Relaxed structures from a DFT study of Sb on N's site at the I2 stacking fault on (0001) in GaN (P63mc)

They can include metastable forms and reference structures, such as a clean host or a free molecule. Learned potentials proposed many of the starting structures, and made any amorphous part.

A guest at one site (Ga120N119Sb), relaxed in r2SCAN:
240
Lattice="9.551 -5.5143 0 0 11.0286 0 -1.5918 -0.9191 25.9299" pbc="T T T"
N 4.775 -2.757 1.934
N 7.96 -2.756 1.941
N 0 0 1.943
N 3.184 -0.001 1.94
N 6.367 0 1.936
N 1.591 2.758 1.94
N 4.776 2.757 1.934
N 7.958 2.757 1.941
N 0 5.513 1.934
N 3.184 5.514 1.936
N 6.367 5.513 1.941
N 1.593 8.271 1.941
Ga 6.365 -3.675 2.569
Ga 1.593 -0.919 2.577
Ga 4.778 -0.921 2.573
Ga 7.959 -0.916 2.573
Ga 0 1.839 2.577
Ga 3.186 1.839 2.569
Ga 6.364 1.836 2.573
Ga 1.592 4.598 2.573
Ga 4.773 4.593 2.573
Ga 7.959 4.595 2.577
Ga 0 7.349 2.569
Ga 3.187 7.351 2.573
N 6.361 -3.673 4.513
N 1.595 -0.921 4.528
N 4.781 -0.922 4.519
N 7.959 -0.912 4.519
N 0 1.841 4.528
N 3.19 1.842 4.513
N 6.361 1.834 4.519
N 1.592 4.602 4.519
N 4.769 4.592 4.519
N 7.957 4.594 4.528
N 0 7.345 4.513
N 3.19 7.349 4.519
Ga 7.947 -2.75 5.144
Ga 3.196 0.006 5.144
Ga 7.959 2.743 5.144
Ga 1.604 2.765 5.144
Ga 6.355 5.521 5.144
Ga 1.593 8.257 5.144
Ga 4.774 -2.756 5.166
Ga 0 0 5.159
Ga 6.367 0 5.166
Ga 4.777 2.758 5.166
Ga 0 5.512 5.166
Ga 3.184 5.514 5.166
N 4.772 -2.755 7.117
N 7.936 -2.741 7.086
N 0 0 7.124
N 3.209 0.013 7.086
N 6.367 0 7.116
N 7.958 2.729 7.086
N 1.615 2.773 7.086
N 4.779 2.759 7.117
N 0 5.511 7.117
N 3.184 5.514 7.116
N 6.342 5.527 7.086
N 1.593 8.243 7.086
Ga 1.642 -0.948 7.672
Ga 0 1.896 7.672
Ga 7.91 4.567 7.672
Ga 6.365 -3.674 7.755
Ga 4.781 -0.919 7.76
Ga 7.957 -0.914 7.76
Ga 3.186 1.84 7.755
Ga 6.365 1.834 7.76
Ga 1.594 4.6 7.76
Ga 4.771 4.596 7.76
Ga 0 7.35 7.755
Ga 3.186 7.348 7.76
N 1.664 -0.96 9.601
N 0 1.921 9.601
N 7.888 4.554 9.6
N 6.369 -3.676 9.713
N 4.781 -0.92 9.711
N 7.958 -0.913 9.711
N 3.183 1.838 9.713
N 6.363 1.834 9.711
N 1.593 4.601 9.711
N 4.77 4.594 9.711
N 3.188 7.349 9.711
N 0 7.354 9.713
Ga 0 0 9.901
Ga 4.773 -2.755 10.357
Ga 7.955 -2.753 10.356
Ga 3.189 0.002 10.356
Ga 6.368 0 10.351
Ga 1.596 2.761 10.356
Ga 4.778 2.759 10.357
Ga 7.958 2.752 10.356
Ga 0 5.512 10.357
Ga 3.184 5.515 10.351
Ga 6.362 5.517 10.356
Ga 1.593 8.266 10.356
N 4.753 -2.744 12.316
N 7.889 -2.653 12.323
Sb 0.001 0.001 12.284
N 3.309 0.01 12.323
N 6.368 0 12.304
N 7.906 2.645 12.323
N 4.799 2.771 12.316
N 1.663 2.861 12.323
N 0.001 5.489 12.316
N 3.184 5.515 12.304
N 6.243 5.525 12.323
N 1.646 8.159 12.323
Ga 3.167 -1.828 12.969
Ga 6.303 -1.786 12.972
Ga 7.948 0.838 12.972
Ga 4.853 0.95 12.972
Ga 0 3.657 12.969
Ga 3.249 3.728 12.972
Ga 6.385 3.687 12.969
Ga 1.604 6.352 12.972
Ga 4.699 6.464 12.972
Ga 7.632 -4.406 13.109
Ga 1.92 1.109 13.109
Ga 0 8.813 13.109
N 3.175 -1.832 14.926
N 6.342 -1.828 14.935
N 4.797 0.937 14.935
N 7.964 0.893 14.935
N 0.001 3.666 14.926
N 3.21 3.686 14.934
N 6.377 3.682 14.926
N 1.588 6.407 14.934
N 4.755 6.451 14.934
N 7.889 -4.554 15.036
N 1.663 0.96 15.036
N 0.001 9.11 15.036
Ga 6.308 -3.641 15.645
Ga 1.592 -0.918 15.579
Ga 4.761 -0.9 15.578
Ga 7.951 -0.941 15.578
Ga 0.001 1.837 15.579
Ga 6.391 1.842 15.578
Ga 3.244 1.873 15.645
Ga 1.601 4.574 15.578
Ga 4.791 4.614 15.578
Ga 7.961 4.596 15.579
Ga 0.001 7.284 15.645
Ga 3.161 7.356 15.578
N 1.591 -0.918 17.534
N 4.77 -0.911 17.531
N 7.956 -0.928 17.531
N 0.001 1.837 17.534
N 6.378 1.84 17.531
N 1.596 4.586 17.531
N 4.782 4.603 17.531
N 7.961 4.596 17.534
N 3.175 7.354 17.531
N 6.345 -3.663 17.575
N 3.207 1.852 17.575
N 0.001 7.326 17.575
Ga 7.956 -4.593 18.166
Ga 3.18 -1.835 18.171
Ga 6.359 -1.826 18.185
Ga 1.597 0.922 18.165
Ga 4.791 0.921 18.185
Ga 7.954 0.906 18.185
Ga 0.001 3.672 18.171
Ga 3.193 3.688 18.185
Ga 6.372 3.679 18.171
Ga 1.598 6.42 18.185
Ga 4.762 6.435 18.185
Ga 0.001 9.186 18.165
N 7.959 -4.595 20.117
N 3.185 -1.838 20.12
N 6.367 -1.833 20.129
N 1.594 0.92 20.117
N 4.781 0.918 20.129
N 7.957 0.915 20.129
N 0.001 3.677 20.12
N 3.186 3.681 20.129
N 6.368 3.676 20.12
N 1.596 6.43 20.129
N 4.771 6.433 20.129
N 0.001 9.189 20.117
Ga 6.368 -3.676 20.754
Ga 1.591 -0.918 20.752
Ga 4.774 -0.919 20.763
Ga 7.961 -0.921 20.763
Ga 0.001 1.837 20.752
Ga 3.185 1.838 20.754
Ga 6.37 1.84 20.763
Ga 1.592 4.593 20.763
Ga 4.779 4.596 20.763
Ga 7.961 4.596 20.753
Ga 0.001 7.352 20.754
Ga 3.183 7.354 20.763
N 6.368 -3.677 22.703
N 1.592 -0.919 22.701
N 4.775 -0.919 22.708
N 7.96 -0.92 22.709
N 0 1.837 22.701
N 3.184 1.838 22.703
N 6.369 1.839 22.709
N 1.592 4.594 22.708
N 4.778 4.595 22.709
N 7.96 4.595 22.702
N 0 7.352 22.703
N 3.184 7.353 22.709
Ga 7.96 -4.596 23.338
Ga 3.182 -1.837 23.341
Ga 6.367 -1.839 23.34
Ga 1.592 0.919 23.337
Ga 4.776 0.92 23.34
Ga 7.961 0.919 23.341
Ga 0.001 3.674 23.341
Ga 3.185 3.676 23.34
Ga 6.37 3.677 23.342
Ga 1.591 6.433 23.34
Ga 4.777 6.434 23.341
Ga 0 9.191 23.338
N 7.96 -4.596 25.286
N 3.183 -1.837 25.287
N 6.367 -1.839 25.286
N 1.592 0.919 25.286
N 4.776 0.919 25.286
N 7.96 0.919 25.288
N 0.001 3.675 25.287
N 3.185 3.676 25.286
N 6.369 3.677 25.289
N 1.591 6.433 25.286
N 4.777 6.433 25.288
N 0 9.191 25.286
Ga 3.183 -3.676 25.919
Ga 6.369 -3.676 25.923
Ga -1.591 -0.919 25.924
Ga 1.592 -0.919 25.922
Ga 4.776 -0.919 25.92
Ga 0 1.837 25.922
Ga 3.184 1.838 25.919
Ga 6.367 1.838 25.923
Ga -1.592 4.594 25.919
Ga 1.592 4.595 25.92
Ga 4.776 4.595 25.923
Ga 0.001 7.353 25.923

A guest at one site (Ga120N119Sb), relaxed in r2SCAN:
240
Lattice="9.551 -5.5143 0 0 11.0286 0 -1.5918 -0.9191 25.9299" pbc="T T T"
Ga 4.776 -2.755 0.003
Ga 7.961 -2.758 0.003
Ga 0.002 0.001 0.002
Ga 3.184 0.001 0.002
Ga 6.366 0.001 0.001
Ga 1.594 2.757 0.002
Ga 4.775 2.757 0
Ga 7.959 2.757 0.003
Ga 0.002 5.514 0.003
Ga 3.184 5.513 0.001
Ga 6.367 5.514 0.003
Ga 1.593 8.273 0.003
N 4.777 -2.756 1.949
N 7.961 -2.758 1.949
N 3.185 0.001 1.949
N 6.368 0 1.947
N 1.593 2.757 1.949
N 4.775 2.757 1.947
N 7.959 2.757 1.949
N 0.002 5.515 1.949
N 3.184 5.514 1.947
N 6.368 5.514 1.949
N 1.592 8.273 1.949
N 0.001 0 1.95
Ga 6.368 -3.676 2.582
Ga 1.593 -0.919 2.585
Ga 4.777 -0.919 2.585
Ga 7.96 -0.919 2.582
Ga 0.001 1.839 2.585
Ga 3.185 1.839 2.584
Ga 6.367 1.838 2.582
Ga 1.593 4.596 2.585
Ga 4.776 4.595 2.582
Ga 7.959 4.595 2.584
Ga 0.001 7.353 2.582
Ga 3.184 7.353 2.582
N 6.369 -3.676 4.528
N 1.593 -0.92 4.533
N 4.779 -0.92 4.532
N 7.96 -0.919 4.527
N 0 1.839 4.533
N 3.186 1.839 4.532
N 6.367 1.838 4.527
N 1.593 4.598 4.532
N 4.776 4.595 4.527
N 7.958 4.594 4.532
N 0.001 7.353 4.528
N 3.184 7.353 4.527
Ga 4.777 -2.761 5.164
Ga 7.957 -2.755 5.166
Ga -0.001 -0.001 5.164
Ga 3.186 0 5.164
Ga 6.372 0.002 5.164
Ga 1.593 2.759 5.164
Ga 4.779 2.759 5.166
Ga 7.959 2.753 5.164
Ga -0.003 5.517 5.164
Ga 3.188 5.517 5.164
Ga 6.364 5.516 5.164
Ga 1.593 8.268 5.166
N 4.779 -2.766 7.11
N 7.954 -2.754 7.113
N -0.005 -0.003 7.112
N 3.19 -0.003 7.112
N 6.377 0.003 7.11
N 7.957 2.749 7.11
N 1.593 2.764 7.112
N 4.782 2.761 7.113
N -0.006 5.521 7.11
N 3.191 5.521 7.11
N 6.359 5.517 7.11
N 1.593 8.265 7.113
Ga 1.593 -0.925 7.735
Ga 4.793 -0.928 7.729
Ga -0.005 1.842 7.735
Ga 3.19 1.842 7.736
Ga 1.593 4.615 7.729
Ga 7.943 4.586 7.729
Ga 6.369 -3.679 7.759
Ga 7.963 -0.918 7.759
Ga 6.367 1.836 7.759
Ga 4.773 4.596 7.759
Ga -0.001 7.355 7.759
Ga 3.186 7.355 7.759
N 6.375 -3.684 9.711
N 1.593 -0.922 9.682
N 4.815 -0.941 9.666
N 7.97 -0.921 9.711
N -0.002 1.84 9.682
N 3.187 1.84 9.682
N 6.361 1.831 9.711
N 1.593 4.64 9.666
N 4.766 4.594 9.711
N 7.921 4.573 9.666
N -0.003 7.363 9.711
N 3.188 7.363 9.711
Ga 4.787 -2.76 10.349
Ga -0.043 -0.025 10.253
Ga 3.228 -0.025 10.253
Ga 6.376 -0.007 10.349
Ga 1.592 2.808 10.253
Ga 7.949 2.755 10.349
Ga 0.003 5.525 10.349
Ga 3.182 5.525 10.349
Ga 6.36 5.507 10.349
Ga 7.965 -2.76 10.352
Ga 4.771 2.755 10.352
Ga 1.592 8.278 10.352
N -0.067 -0.039 12.184
N 3.252 -0.039 12.184
N 1.592 2.836 12.184
N 4.785 -2.758 12.303
N 7.963 -2.759 12.312
N 6.374 -0.006 12.303
N 4.773 2.756 12.312
N 7.951 2.756 12.303
N 0.004 5.523 12.303
N 3.181 5.523 12.303
N 6.363 5.508 12.303
N 1.593 8.275 12.312
Ga 1.592 0.919 12.5
Ga 7.955 -4.596 12.948
Ga 3.188 -1.842 12.948
Ga 4.781 0.918 12.948
Ga 7.96 0.919 12.941
Ga -0.001 3.682 12.948
Ga 3.186 3.682 12.948
Ga 4.776 6.434 12.941
Ga -0.003 9.187 12.948
Ga 6.368 -1.838 12.96
Ga 6.368 3.676 12.96
Ga 1.593 6.434 12.96
N 7.835 -4.59 14.916
N 3.243 -1.948 14.916
N 6.348 -1.826 14.921
Sb 1.593 0.919 14.869
N 4.901 0.924 14.916
N 7.96 0.919 14.893
N 6.388 3.688 14.921
N -0.066 3.783 14.916
N 3.251 3.783 14.916
N 1.592 6.41 14.921
N 4.776 6.434 14.893
N -0.058 9.08 14.916
Ga 6.291 -3.652 15.568
Ga 4.759 -0.909 15.577
Ga 7.901 -0.864 15.568
Ga 6.445 1.862 15.568
Ga 1.592 4.576 15.577
Ga 7.977 4.605 15.577
Ga 4.835 4.65 15.568
Ga -0.017 7.274 15.568
Ga 3.202 7.274 15.568
Ga 1.592 -1.3 15.695
Ga -0.329 2.029 15.695
Ga 3.514 2.029 15.695
N 6.352 -3.67 17.528
N 4.77 -0.915 17.535
N 7.947 -0.908 17.528
N 6.384 1.845 17.528
N 1.592 4.588 17.535
N 4.789 4.606 17.528
N 7.966 4.599 17.535
N -0.002 7.336 17.528
N 3.187 7.336 17.528
N 1.592 -0.997 17.618
N -0.067 1.877 17.618
N 3.252 1.877 17.618
Ga 1.592 0.919 18.11
Ga 7.925 -4.603 18.211
Ga 3.209 -1.864 18.211
Ga 6.365 -1.836 18.174
Ga 4.811 0.911 18.211
Ga 7.96 0.919 18.184
Ga -0.01 3.711 18.211
Ga 3.195 3.711 18.211
Ga 6.371 3.678 18.174
Ga 1.593 6.43 18.174
Ga 4.776 6.434 18.184
Ga -0.024 9.165 18.211
N 7.946 -4.602 20.15
N 3.198 -1.846 20.15
N 6.371 -1.839 20.126
N 1.593 0.919 20.088
N 4.79 0.912 20.15
N 7.96 0.919 20.132
N 0 3.692 20.15
N 3.185 3.692 20.15
N 6.366 3.675 20.126
N 1.593 6.437 20.126
N 4.776 6.434 20.132
N -0.012 9.183 20.15
Ga 1.592 -0.915 20.747
Ga 0.004 1.836 20.747
Ga 3.181 1.836 20.747
Ga 6.363 -3.673 20.776
Ga 4.784 -0.923 20.781
Ga 7.955 -0.916 20.776
Ga 6.373 1.842 20.776
Ga 1.593 4.605 20.781
Ga 4.782 4.598 20.776
Ga 7.952 4.591 20.781
Ga 0.001 7.347 20.776
Ga 3.184 7.347 20.776
N 6.366 -3.674 22.72
N 1.592 -0.917 22.702
N 4.778 -0.92 22.723
N 7.957 -0.918 22.72
N 0.002 1.838 22.702
N 3.183 1.838 22.702
N 6.37 1.841 22.72
N 1.592 4.598 22.723
N 4.78 4.596 22.72
N 7.958 4.594 22.723
N 0.002 7.35 22.72
N 3.184 7.349 22.72
Ga 7.962 -4.593 23.347
Ga 3.181 -1.837 23.347
Ga 1.592 0.919 23.342
Ga 4.774 0.921 23.347
Ga 0 3.673 23.347
Ga 3.185 3.674 23.347
Ga 0.004 9.192 23.347
Ga 6.368 -1.838 23.359
Ga 7.96 0.919 23.356
Ga 6.369 3.677 23.359
Ga 1.593 6.433 23.359
Ga 4.776 6.434 23.356
N 7.961 -4.594 25.295
N 3.183 -1.837 25.295
N 6.368 -1.838 25.302
N 1.592 0.919 25.291
N 4.775 0.92 25.295
N 7.96 0.919 25.301
N 0 3.675 25.295
N 3.185 3.675 25.295
N 6.368 3.677 25.303
N 1.593 6.434 25.302
N 4.776 6.434 25.301
N 0.002 9.191 25.295

A guest at one site (Ga120N119Sb), relaxed in r2SCAN:
240
Lattice="9.551 -5.5143 0 0 11.0286 0 -1.5918 -0.9191 25.9299" pbc="T T T"
N 4.776 -2.766 1.927
N 7.953 -2.754 1.927
N -0.005 -0.004 1.919
N 3.184 -0.005 1.934
N 6.373 -0.004 1.919
N 1.589 2.759 1.934
N 4.78 2.759 1.934
N 7.966 2.761 1.927
N -0.006 5.517 1.927
N 3.184 5.52 1.919
N 6.375 5.517 1.927
N 1.593 8.263 1.927
Ga 6.368 -3.677 2.574
Ga 1.58 -0.928 2.551
Ga 4.788 -0.928 2.551
Ga 7.96 -0.92 2.575
Ga -0.013 1.831 2.551
Ga 3.184 1.838 2.56
Ga 6.381 1.831 2.551
Ga 1.591 4.609 2.551
Ga 4.777 4.609 2.551
Ga 7.96 4.595 2.574
Ga 0 7.352 2.574
Ga 3.184 7.352 2.574
N 6.368 -3.677 4.523
N 1.568 -0.937 4.492
N 4.799 -0.937 4.492
N 7.958 -0.919 4.526
N -0.027 1.826 4.492
N 3.184 1.838 4.52
N 6.394 1.826 4.492
N 1.589 4.624 4.492
N 4.779 4.624 4.492
N 7.961 4.596 4.526
N 0 7.352 4.523
N 3.184 7.35 4.526
Ga 3.184 -0.055 5.072
Ga 1.545 2.784 5.072
Ga 4.823 2.784 5.072
Ga 4.777 -2.764 5.166
Ga 7.953 -2.755 5.166
Ga 0.003 0.001 5.168
Ga 6.365 0.001 5.168
Ga 7.966 2.759 5.166
Ga -0.005 5.518 5.166
Ga 3.184 5.511 5.168
Ga 6.373 5.518 5.166
Ga 1.591 8.264 5.166
N 3.184 -0.078 6.995
N 1.524 2.796 6.995
N 4.843 2.796 6.995
N 4.773 -2.771 7.117
N 7.949 -2.748 7.117
N 0.018 0.01 7.13
N 6.349 0.01 7.13
N 7.969 2.766 7.117
N -0.013 5.518 7.117
N 3.183 5.493 7.13
N 6.38 5.518 7.117
N 1.594 8.258 7.117
Ga 3.184 1.838 7.314
Ga 6.367 -3.676 7.759
Ga 1.607 -0.931 7.763
Ga 4.76 -0.931 7.763
Ga 7.946 -0.912 7.765
Ga -0.002 1.857 7.763
Ga 6.369 1.857 7.763
Ga 1.574 4.587 7.763
Ga 4.793 4.587 7.763
Ga 7.972 4.603 7.765
Ga 3.183 7.337 7.765
Ga 0 7.352 7.759
N 6.367 -3.676 9.711
N 1.549 -1.036 9.728
N 4.818 -1.036 9.728
N 7.928 -0.901 9.723
Sb 3.184 1.838 9.7
N -0.123 1.86 9.728
N 6.49 1.86 9.728
N 7.99 4.613 9.723
N 1.512 4.69 9.728
N 4.855 4.69 9.728
N 3.183 7.316 9.723
N 0 7.352 9.711
Ga 4.784 -2.843 10.376
Ga 7.881 -2.722 10.376
Ga 0.029 0.016 10.363
Ga 6.338 0.016 10.363
Ga 8.037 2.792 10.376
Ga 3.183 5.481 10.363
Ga -0.07 5.564 10.376
Ga 6.437 5.564 10.376
Ga 1.583 8.186 10.376
Ga 3.183 -0.377 10.531
Ga 1.265 2.945 10.531
Ga 5.102 2.946 10.531
N 4.77 -2.786 12.339
N 7.937 -2.739 12.339
N 0.014 0.008 12.323
N 6.353 0.008 12.324
N 7.981 2.776 12.339
N -0.027 5.523 12.339
N 3.184 5.497 12.324
N 6.395 5.523 12.339
N 1.597 8.243 12.339
N 3.184 -0.083 12.453
N 1.521 2.798 12.453
N 4.847 2.798 12.453
Ga 7.978 -4.578 12.977
Ga 6.343 -1.832 12.977
Ga 1.592 0.918 12.991
Ga 4.776 0.919 12.991
Ga 7.941 0.936 12.977
Ga 3.184 3.676 12.991
Ga 1.586 6.408 12.977
Ga 4.782 6.408 12.977
Ga 0.025 9.197 12.977
Ga 3.184 -1.911 13.053
Ga -0.063 3.712 13.053
Ga 6.43 3.712 13.053
N 7.968 -4.589 14.931
N 6.357 -1.835 14.931
N 1.591 0.918 14.947
N 4.777 0.918 14.947
N 7.951 0.925 14.932
N 3.184 3.676 14.947
N 1.59 6.422 14.931
N 4.778 6.422 14.932
N 0.011 9.193 14.931
N 3.184 -1.869 14.984
N -0.026 3.69 14.984
N 6.394 3.69 14.984
Ga 6.368 -3.677 15.57
Ga 1.597 -0.921 15.587
Ga 4.771 -0.921 15.587
Ga 7.936 -0.906 15.595
Ga 0.002 1.842 15.587
Ga 3.184 1.837 15.583
Ga 6.366 1.842 15.587
Ga 1.589 4.591 15.587
Ga 4.779 4.591 15.587
Ga 7.983 4.608 15.595
Ga 3.184 7.324 15.595
Ga 0.001 7.352 15.57
N 6.368 -3.677 17.521
N 1.594 -0.92 17.533
N 4.775 -0.92 17.533
N 7.951 -0.915 17.538
N 0.001 1.838 17.533
N 3.184 1.837 17.531
N 6.368 1.838 17.533
N 1.592 4.593 17.533
N 4.777 4.593 17.533
N 7.969 4.599 17.538
N 3.184 7.341 17.538
N 0.001 7.351 17.521
Ga 7.961 -4.592 18.168
Ga 3.184 -1.843 18.163
Ga 6.364 -1.841 18.168
Ga 1.593 0.918 18.167
Ga 4.776 0.918 18.167
Ga 7.96 0.922 18.168
Ga -0.003 3.677 18.163
Ga 3.185 3.674 18.167
Ga 6.372 3.677 18.163
Ga 1.589 6.43 18.168
Ga 4.78 6.43 18.168
Ga 0.005 9.188 18.168
N 7.96 -4.595 20.114
N 3.185 -1.84 20.111
N 6.367 -1.84 20.114
N 1.593 0.918 20.114
N 4.776 0.918 20.113
N 7.961 0.92 20.113
N 0 3.675 20.111
N 3.185 3.675 20.113
N 6.37 3.676 20.111
N 1.591 6.432 20.114
N 4.778 6.432 20.113
N 0.002 9.188 20.114
Ga 6.369 -3.678 20.75
Ga 1.594 -0.92 20.748
Ga 4.775 -0.92 20.748
Ga 7.96 -0.92 20.746
Ga 0.001 1.838 20.748
Ga 3.185 1.837 20.749
Ga 6.368 1.838 20.746
Ga 1.592 4.593 20.748
Ga 4.777 4.594 20.746
Ga 7.961 4.595 20.747
Ga 0.001 7.352 20.75
Ga 3.185 7.351 20.746
N 6.369 -3.678 22.695
N 1.593 -0.92 22.695
N 4.776 -0.92 22.694
N 7.96 -0.92 22.692
N 0.001 1.837 22.695
N 3.184 1.837 22.696
N 6.368 1.837 22.693
N 1.593 4.593 22.694
N 4.776 4.594 22.693
N 7.961 4.595 22.694
N 0.001 7.352 22.695
N 3.185 7.351 22.692
Ga 7.96 -4.596 23.33
Ga 3.184 -1.84 23.33
Ga 6.369 -1.839 23.327
Ga 1.593 0.918 23.332
Ga 4.777 0.919 23.33
Ga 7.96 0.918 23.328
Ga 0 3.675 23.33
Ga 3.185 3.675 23.33
Ga 6.368 3.675 23.326
Ga 1.593 6.433 23.327
Ga 4.776 6.432 23.328
Ga 0.002 9.189 23.33
N 7.959 -4.595 25.277
N 3.184 -1.841 25.277
N 6.369 -1.839 25.271
N 1.593 0.918 25.28
N 4.778 0.919 25.277
N 7.96 0.918 25.273
N -0.001 3.676 25.277
N 3.186 3.676 25.277
N 6.367 3.675 25.271
N 1.593 6.433 25.271
N 4.776 6.432 25.273
N 0.001 9.188 25.277
Ga 6.365 -3.675 25.91
Ga 1.593 -0.921 25.913
Ga 4.779 -0.921 25.905
Ga 7.956 -0.918 25.911
Ga 0 1.838 25.913
Ga 3.186 1.838 25.913
Ga 6.371 1.84 25.911
Ga 1.593 4.597 25.905
Ga 4.78 4.596 25.911
Ga 7.957 4.593 25.906
Ga 0.001 7.348 25.91
Ga 3.184 7.348 25.911
